Relaxed structures: P-4m2 AlInP2(112) [zincblende (110)] on F-43m AlP(110)

1 cell of AlInP2(112) on 2 of AlP(110), with [1-10] along [001]; the film is strained by −3.4% and −3.7% in the plane and +2.8% along its normal. The learned potential PET-MAD placed the film on the substrate, for up to three pairs of terminations. DFT then relaxed up to 6 Å on each side of the interface, with the rest of the substrate held and the rest of the film rigid, and the same atoms of each slab alone.

The interface (29 Al, 9 In and 38 P atoms), relaxed in r2SCAN+rVV10:
76
Lattice="0 5.4636 0 -7.7267 0 0 0 0 50.4" pbc="T T F"
P -3.868 1.223 7.044
P -0.005 1.223 7.044
Al -5.799 2.326 7.652
Al -1.936 2.326 7.652
Al -3.864 0.003 9.067
Al -0.001 0.003 9.067
P -5.797 4.099 9.161
P -1.934 4.099 9.161
P -3.863 1.342 11.06
P 0 1.342 11.06
Al -5.794 2.717 11.099
Al -1.93 2.717 11.099
Al -3.863 0 13.006
Al 0 0 13.006
P -5.795 4.098 13.006
P -1.932 4.098 13.006
P -3.863 1.366 14.938
P 0 1.366 14.938
Al -5.795 2.732 14.938
Al -1.932 2.732 14.938
Al -3.863 0 16.87
Al 0 0 16.87
P -5.795 4.098 16.87
P -1.932 4.098 16.87
P -3.863 1.366 18.801
P 0 1.366 18.801
Al -5.795 2.732 18.801
Al -1.932 2.732 18.801
Al -7.725 0.001 20.736
P -5.796 4.095 20.725
P -1.932 4.102 20.73
Al -3.865 5.461 20.728
P -3.858 1.361 22.657
P -0.007 1.369 22.669
Al -5.794 2.726 22.653
Al -1.935 2.726 22.652
P -5.8 4.168 24.516
P -1.925 4.043 24.609
Al -3.828 5.449 24.583
Al -0.035 5.45 24.589
P -3.783 1.333 26.506
P -0.093 1.201 26.607
In -5.843 2.727 26.573
Al -1.898 2.698 26.572
P -1.854 4.005 28.538
Al -0.006 5.418 28.628
In -3.874 5.454 28.625
P -5.889 3.996 28.738
P -7.665 1.272 30.592
Al -5.809 2.675 30.695
In -1.949 2.728 30.698
P -3.955 1.263 30.79
P -5.73 3.995 32.654
Al -3.883 5.408 32.752
In -0.011 5.456 32.76
P -2.028 4.008 32.858
P -3.809 1.263 34.715
In -5.816 2.724 34.821
Al -1.962 2.676 34.813
P -0.107 1.276 34.919
P -1.888 3.995 36.776
Al -0.041 5.408 36.874
In -3.895 5.456 36.882
P -5.913 4.008 36.98
P -7.693 1.22 38.871
Al -5.847 2.65 38.902
In -1.959 2.706 38.905
P -3.979 1.257 39.061
P -5.774 4.021 40.834
P -2.065 3.976 41.074
Al -3.907 5.403 41.059
In -0.065 5.462 41.121
Al -2.02 2.239 42.624
In -5.82 2.339 42.645
P -3.842 0.974 43.187
P -0.139 1.186 43.395

The strained slab of P-4m2 AlInP2(112) [zincblende (110)] alone (9 Al, 9 In and 18 P atoms), relaxed in r2SCAN+rVV10:
36
Lattice="0 5.4636 0 -7.7267 0 0 0 0 30.24" pbc="T T F"
P -3.777 1.191 6.525
P -0.104 0.968 6.729
In -5.84 2.337 7.244
Al -1.909 2.257 7.314
In -3.872 0.005 8.796
P -1.862 3.989 8.865
Al -0.014 5.418 8.867
P -5.883 4.014 9.078
P -7.667 1.254 10.877
Al -5.802 2.655 11.019
In -1.964 2.701 11.032
P -3.961 1.218 11.051
P -5.735 3.995 12.956
Al -3.888 5.408 13.054
In -0.016 5.456 13.062
P -2.033 4.008 13.16
P -3.814 1.263 15.017
In -5.821 2.724 15.123
Al -1.967 2.676 15.115
P -0.112 1.276 15.221
P -1.893 3.995 17.078
Al -0.046 5.408 17.176
In -3.901 5.456 17.184
P -5.918 4.008 17.282
P -7.698 1.22 19.174
Al -5.852 2.65 19.205
In -1.964 2.705 19.207
P -3.984 1.257 19.363
P -5.779 4.02 21.136
P -2.07 3.976 21.376
Al -3.912 5.403 21.361
In -0.07 5.461 21.424
Al -2.025 2.239 22.926
In -5.826 2.339 22.947
P -3.847 0.973 23.489
P -0.144 1.186 23.697
